Relaxed crystal structures

Sc3Te2Se (C2/m), relaxed in r2SCAN+rVV10:
{"group": "C2/m", "cell": {"a": 6.998, "b": 12.162, "c": 7.031, "beta": 109.41}, "sites": [["Sc", "4i", 0.2088, 0, 0.7119], ["Sc", "8j", 0.2451, 0.1794, 0.2776], ["Te", "2a", 0, 0, 0], ["Te", "2d", 0, 0.5, 0.5], ["Te", "4g", 0, 0.3423, 0], ["Se", "4h", 0, 0.1692, 0.5]]}

Y3Te2S (C2/m), relaxed in r2SCAN+rVV10:
{"group": "C2/m", "cell": {"a": 7.226, "b": 12.548, "c": 7.356, "beta": 109.18}, "sites": [["Y", "4i", 0.208, 0, 0.7079], ["Y", "8j", 0.2473, 0.1801, 0.2845], ["Te", "2a", 0, 0, 0], ["Te", "2d", 0, 0.5, 0.5], ["Te", "4g", 0, 0.3421, 0], ["S", "4h", 0, 0.1684, 0.5]]}

Y3Te2Se (C2/m), relaxed in r2SCAN+rVV10:
{"group": "C2/m", "cell": {"a": 7.346, "b": 12.778, "c": 7.39, "beta": 109.48}, "sites": [["Y", "4i", 0.2164, 0, 0.716], ["Y", "8j", 0.2473, 0.1764, 0.275], ["Te", "2a", 0, 0, 0], ["Te", "2d", 0, 0.5, 0.5], ["Te", "4g", 0, 0.341, 0], ["Se", "4h", 0, 0.1691, 0.5]]}

Y3Te2Se (C2/m), relaxed in PBEsol:
{"group": "C2/m", "cell": {"a": 7.265, "b": 12.613, "c": 7.327, "beta": 109.27}, "sites": [["Y", "4i", 0.2154, 0, 0.7154], ["Y", "8j", 0.2464, 0.1766, 0.2733], ["Te", "2a", 0, 0, 0], ["Te", "2d", 0, 0.5, 0.5], ["Te", "4g", 0, 0.3428, 0], ["Se", "4h", 0, 0.1695, 0.5]]}

Sc3Te2S (C2/m), relaxed in r2SCAN+rVV10:
{"group": "C2/m", "cell": {"a": 6.875, "b": 11.931, "c": 6.968, "beta": 109.23}, "sites": [["Sc", "4i", 0.2002, 0, 0.7034], ["Sc", "8j", 0.245, 0.1832, 0.2882], ["Te", "2a", 0, 0, 0], ["Te", "2d", 0, 0.5, 0.5], ["Te", "4g", 0, 0.3431, 0], ["S", "4h", 0, 0.1685, 0.5]]}

Sc3SeS2 (C2/m), relaxed in r2SCAN+rVV10:
{"group": "C2/m", "cell": {"a": 6.458, "b": 11.199, "c": 6.48, "beta": 109.39}, "sites": [["Sc", "4i", 0.269, 0, 0.776], ["Sc", "8j", 0.2482, 0.1599, 0.2281], ["S", "2a", 0, 0, 0], ["S", "2d", 0, 0.5, 0.5], ["S", "4g", 0, 0.3284, 0], ["Se", "4h", 0, 0.1662, 0.5]]}
